Relaxed surfaces of V2AlC (P63/mmc)

Miller indices refer to the conventional cell with roughly a = 2.9 Å, c = 13.1 Å. A slab's termination, or an adsorbate's site, needn't be the most stable one. Unless it was free, the lattice is the bulk crystal's, which may come from another functional.

A (0001) slab (2 Al, 2 C and 4 V atoms), relaxed in r2SCAN with the first 3 atoms held:
8
Lattice="2.8853 0 0 -1.4426 2.4987 0 0 0 25.5205" pbc="T T F"
Al 1.443 0.833 11.682
V 0 1.666 13.838
C 0 0 14.961
V 1.443 0.833 7.321
C 0 0 8.366
V 0 1.666 9.514
V 1.443 0.833 16.091
Al 0 1.666 18.23

A (10-10) slab (10 Al, 10 C and 20 V atoms), relaxed in r2SCAN:
40
Lattice="2.8853 0 0 0 13.1165 0 0 0 27.8865" pbc="T T F"
Al 1.443 3.279 7.419
V 0 1.158 8.318
V 0 5.4 8.318
C 1.443 6.648 8.827
C 1.443 13.027 8.827
V 0 7.633 9.775
V 0 12.041 9.775
Al 0 3.279 9.888
Al 1.443 9.837 10.538
V 1.443 1.107 10.623
V 1.443 5.451 10.623
C 0 6.589 11.457
C 0 13.086 11.457
Al 1.443 3.279 12.304
V 1.443 7.691 12.294
V 1.443 11.983 12.294
V 0 1.118 13.092
V 0 5.44 13.092
Al 0 9.837 13.087
C 1.443 0 13.943
C 1.443 6.558 13.943
Al 0 3.279 14.8
V 0 7.676 14.794
V 0 11.998 14.794
V 1.443 1.133 15.592
V 1.443 5.425 15.592
Al 1.443 9.837 15.583
C 0 0.031 16.43
C 0 6.527 16.43
Al 1.443 3.279 17.349
V 1.443 7.665 17.263
V 1.443 12.01 17.263
Al 0 9.837 17.999
V 0 1.075 18.111
V 0 5.483 18.111
C 1.443 0.089 19.06
C 1.443 6.469 19.06
V 0 7.716 19.569
V 0 11.959 19.569
Al 1.443 9.837 20.467

A (10-11) slab (10 Al, 10 C and 20 V atoms), relaxed in r2SCAN with the first 15 atoms held:
40
Lattice="2.8853 0 0 1.4426 13.3524 0 0 0 27.6567" pbc="T T F"
Al 1.443 8.884 11.78
C 2.885 5.507 11.985
Al 1.443 2.13 12.189
V 1.443 13.209 12.604
V 1.443 6.455 13.013
C 2.885 11.95 13.212
V 2.885 4.092 13.411
V 1.443 10.69 13.82
Al 2.885 8.417 14.235
C 1.443 5.04 14.439
Al 2.885 1.663 14.644
V 2.885 12.741 15.058
V 2.885 5.987 15.468
C 1.443 11.482 15.666
V 1.443 3.625 15.865
Al 1.443 2.996 7.397
V 2.885 0.744 7.896
C 2.885 12.778 8.179
V 2.885 4.918 8.669
V 1.443 11.642 8.932
C 1.443 6.023 9.41
Al 2.885 9.375 9.353
Al 2.885 2.558 9.819
V 1.443 0.298 10.16
V 2.885 6.866 10.495
C 1.443 12.388 10.776
V 1.443 4.537 10.97
V 2.885 11.156 11.398
V 2.885 10.225 16.292
Al 1.443 7.926 16.679
C 2.885 4.575 16.882
Al 1.443 1.181 17.14
V 1.443 12.236 17.497
V 1.443 5.517 17.963
V 2.885 3.193 18.292
C 2.885 11.106 18.262
V 1.443 9.798 18.562
Al 2.885 7.589 19.123
C 1.443 3.954 19.437
V 2.885 5.071 20.109

A (20-21) slab (18 Al, 18 C and 36 V atoms), relaxed in r2SCAN with the first 30 atoms held:
72
Lattice="2.8853 0 0 1.4426 26.3517 0 0 0 27.4147" pbc="T T F"
Al 1.443 22.456 11.429
V 1.443 7.094 11.639
V 2.885 0.486 11.846
C 2.885 19.112 11.947
V 1.443 11.386 12.048
V 2.885 4.779 12.255
Al 1.443 15.769 12.465
C 2.885 25.641 12.569
Al 2.885 9.161 12.672
V 1.443 20.151 12.882
V 2.885 13.544 13.09
C 1.443 5.818 13.191
V 1.443 24.444 13.291
V 2.885 17.836 13.499
Al 2.885 2.475 13.709
C 1.443 12.347 13.812
Al 2.885 22.219 13.916
V 2.885 6.857 14.126
V 1.443 0.249 14.333
C 1.443 18.875 14.434
V 2.885 11.15 14.535
V 1.443 4.542 14.742
Al 2.885 15.532 14.952
C 1.443 25.404 15.056
Al 1.443 8.924 15.16
V 2.885 19.914 15.37
V 1.443 13.307 15.577
C 2.885 5.581 15.678
V 2.885 24.207 15.779
V 1.443 17.599 15.986
V 2.885 5.255 7.547
Al 1.443 16.236 7.611
C 1.443 6.429 8.114
V 2.885 14.036 8.308
C 1.443 12.747 8.702
V 2.885 18.265 8.715
Al 2.885 2.839 8.778
V 2.885 7.297 9.181
C 1.443 19.458 9.347
V 1.443 0.69 9.544
V 2.885 11.679 9.557
V 1.443 5.013 9.729
C 1.443 25.768 9.965
Al 1.443 9.416 10.129
Al 2.885 15.997 10.061
V 2.885 20.34 10.391
V 1.443 13.766 10.602
C 2.885 6.053 10.716
V 2.885 24.71 10.827
V 1.443 18.084 11.01
Al 1.443 2.733 11.237
C 2.885 12.567 11.332
Al 1.443 2.233 16.263
C 2.885 12.129 16.29
Al 1.443 21.981 16.32
V 1.443 6.615 16.614
V 1.443 26.307 16.817
V 1.443 10.929 17.017
C 2.885 18.535 17.014
V 2.885 4.364 17.248
Al 1.443 15.259 17.435
Al 2.885 8.706 17.563
V 1.443 19.698 17.665
C 2.885 25.24 17.673
V 2.885 13.039 18.063
V 1.443 23.951 18.07
C 1.443 5.253 18.288
Al 2.885 21.741 18.756
V 2.885 6.446 18.916
C 1.443 11.972 18.914
V 2.885 10.684 19.313
Al 1.443 8.48 20.009
